Relaxed structures: LaCo3CuC

In LaCo3CuC, one C atom in 6 was replaced by N or P. All runs used one cell of 36 atoms, in which the atoms and the lattice relaxed.

LaCo3CuC (started in P6/mmm), relaxed in HSE06:
{"group": "P-31m", "cell": {"a": 5.086, "c": 6.679}, "sites": [["C", "2d", "1/3", "2/3", 0.5], ["Co", "6k", 0, 0.4999, 0.3124], ["Cu", "2c", "1/3", "2/3", 0], ["La", "1a", 0, 0, 0], ["La", "1b", 0, 0, 0.5]]}

LaCo3CuC (P6/mmm), relaxed in HSEsol:
{"group": "P6/mmm", "cell": {"a": 5.038, "c": 6.603}, "sites": [["C", "2d", "1/3", "2/3", 0.5], ["Co", "6i", 0, 0.5, 0.311], ["Cu", "2c", "1/3", "2/3", 0], ["La", "1a", 0, 0, 0], ["La", "1b", 0, 0, 0.5]]}

N substituting for C in LaCo3CuC (P6/mmm), 1 in 6, relaxed in r2SCAN:
{"group": "R32", "cell": {"a": 8.821, "c": 20.049}, "sites": [["C", "6c", 0, 0, 0.1665], ["C", "9e", 0, 0.3342, 0.5], ["Co", "18f", 0.0002, 0.1664, 0.4362], ["Co", "18f", 0.0004, 0.1672, 0.1025], ["Co", "18f", 0.0006, 0.167, 0.2306], ["Cu", "3a", 0, 0, 0], ["Cu", "6c", 0, 0, 0.3334], ["Cu", "9d", 0, 0.3343, 0], ["La", "9d", 0, 0.6669, 0], ["La", "9e", 0, 0.6656, 0.5], ["N", "3b", 0, 0, 0.5]]}

N substituting for C in LaCo3CuC (P6/mmm), 1 in 6, relaxed in PBEsol:
{"group": "R32", "cell": {"a": 8.761, "c": 19.925}, "sites": [["C", "6c", 0, 0, 0.1665], ["C", "9e", 0, 0.3346, 0.5], ["Co", "18f", 0.0002, 0.1664, 0.4363], ["Co", "18f", 0.0005, 0.1672, 0.1023], ["Co", "18f", 0.0008, 0.167, 0.2309], ["Cu", "3a", 0, 0, 0], ["Cu", "6c", 0, 0, 0.3335], ["Cu", "9d", 0, 0.3347, 0], ["La", "9d", 0, 0.6671, 0], ["La", "9e", 0, 0.665, 0.5], ["N", "3b", 0, 0, 0.5]]}

N substituting for C in LaCo3CuC (P6/mmm), 1 in 6, relaxed in r2SCAN+SOC:
{"group": "R32", "cell": {"a": 8.82, "c": 20.041}, "sites": [["C", "6c", 0, 0, 0.3335], ["C", "9d", 0, 0.3341, 0], ["Co", "18f", 0.0002, 0.1663, 0.9362], ["Co", "18f", 0.0004, 0.1672, 0.6025], ["Co", "18f", 0.0007, 0.167, 0.7306], ["Cu", "3b", 0, 0, 0.5], ["Cu", "6c", 0, 0, "1/6"], ["Cu", "9e", 0, 0.3343, 0.5], ["La", "9d", 0, 0.6655, 0], ["La", "9e", 0, 0.6669, 0.5], ["N", "3a", 0, 0, 0]]}

N substituting for C in LaCo3CuC (P6/mmm), 1 in 6, relaxed in HSE06:
{"group": "R32", "cell": {"a": 8.791, "c": 20.08}, "sites": [["C", "6c", 0, 0, 0.3336], ["C", "9d", 0, 0.3338, 0], ["Co", "18f", 0.0002, 0.1662, 0.9376], ["Co", "18f", 0.0004, 0.1673, 0.6038], ["Co", "18f", 0.0006, 0.1668, 0.7291], ["Cu", "3b", 0, 0, 0.5], ["Cu", "6c", 0, 0, 0.1664], ["Cu", "9e", 0, 0.3336, 0.5], ["La", "9d", 0, 0.6657, 0], ["La", "9e", 0, 0.6664, 0.5], ["N", "3a", 0, 0, 0]]}

N substituting for C in LaCo3CuC (P6/mmm), 1 in 6, relaxed in HSEsol:
{"group": "R32", "cell": {"a": 8.711, "c": 19.838}, "sites": [["C", "6c", 0, 0, 0.3336], ["C", "9d", 0, 0.3338, 0], ["Co", "18f", 0.0002, 0.166, 0.9372], ["Co", "18f", 0.0005, 0.1674, 0.6034], ["Co", "18f", 0.0007, 0.1669, 0.7296], ["Cu", "3b", 0, 0, 0.5], ["Cu", "6c", 0, 0, 0.1666], ["Cu", "9e", 0, 0.3339, 0.5], ["La", "9d", 0, 0.6656, 0], ["La", "9e", 0, 0.6666, 0.5], ["N", "3a", 0, 0, 0]]}

P substituting for C in LaCo3CuC (P6/mmm), 1 in 6, relaxed in r2SCAN:
{"group": "R32", "cell": {"a": 8.924, "c": 20.15}, "sites": [["C", "6c", 0, 0, 0.1675], ["C", "9e", 0, 0.3408, 0.5], ["Co", "18f", 0.0006, 0.1811, 0.5675], ["Co", "18f", 0.0029, 0.1661, 0.8966], ["Co", "18f", 0.0034, 0.1669, 0.7691], ["Cu", "3a", 0, 0, 0], ["Cu", "6c", 0, 0, 0.3337], ["Cu", "9d", 0, 0.3256, 0], ["La", "9d", 0, 0.664, 0], ["La", "9e", 0, 0.6642, 0.5], ["P", "3b", 0, 0, 0.5]]}

P substituting for C in LaCo3CuC (P6/mmm), 1 in 6, relaxed in PBEsol:
{"group": "R32", "cell": {"a": 8.852, "c": 20.06}, "sites": [["C", "6c", 0, 0, 0.3325], ["C", "9d", 0, 0.3398, 0], ["Co", "18f", 0.0007, 0.1806, 0.0682], ["Co", "18f", 0.0028, 0.1662, 0.3968], ["Co", "18f", 0.0035, 0.1671, 0.269], ["Cu", "3b", 0, 0, 0.5], ["Cu", "6c", 0, 0, 0.1666], ["Cu", "9e", 0, 0.3248, 0.5], ["La", "9d", 0, 0.6647, 0], ["La", "9e", 0, 0.6636, 0.5], ["P", "3a", 0, 0, 0]]}

P substituting for C in LaCo3CuC (P6/mmm), 1 in 6, relaxed in r2SCAN+SOC:
{"group": "R32", "cell": {"a": 8.924, "c": 20.137}, "sites": [["C", "6c", 0, 0, 0.1674], ["C", "9e", 0, 0.3409, 0.5], ["Co", "18f", 0.0006, 0.1811, 0.5675], ["Co", "18f", 0.0029, 0.1662, 0.8966], ["Co", "18f", 0.0035, 0.1669, 0.7691], ["Cu", "3a", 0, 0, 0], ["Cu", "6c", 0, 0, 0.3338], ["Cu", "9d", 0, 0.3257, 0], ["La", "9d", 0, 0.6642, 0], ["La", "9e", 0, 0.6643, 0.5], ["P", "3b", 0, 0, 0.5]]}

P substituting for C in LaCo3CuC (P6/mmm), 1 in 6, relaxed in HSE06:
{"group": "R32", "cell": {"a": 8.904, "c": 20.154}, "sites": [["C", "6c", 0, 0, 0.1672], ["C", "9e", 0, 0.3405, 0.5], ["Co", "18f", 0.0004, 0.181, 0.5659], ["Co", "18f", 0.0029, 0.1663, 0.8952], ["Co", "18f", 0.0033, 0.1667, 0.7706], ["Cu", "3a", 0, 0, 0], ["Cu", "6c", 0, 0, 0.3341], ["Cu", "9d", 0, 0.326, 0], ["La", "9d", 0, 0.6641, 0], ["La", "9e", 0, 0.6641, 0.5], ["P", "3b", 0, 0, 0.5]]}

P substituting for C in LaCo3CuC (P6/mmm), 1 in 6, relaxed in HSEsol:
{"group": "R32", "cell": {"a": 8.818, "c": 19.924}, "sites": [["C", "6c", 0, 0, 0.3327], ["C", "9d", 0, 0.34, 0], ["Co", "18f", 0.0004, 0.1806, 0.0664], ["Co", "18f", 0.0027, 0.1663, 0.3957], ["Co", "18f", 0.0032, 0.1668, 0.2701], ["Cu", "3b", 0, 0, 0.5], ["Cu", "6c", 0, 0, 0.166], ["Cu", "9e", 0, 0.3256, 0.5], ["La", "9d", 0, 0.6638, 0], ["La", "9e", 0, 0.6639, 0.5], ["P", "3a", 0, 0, 0]]}
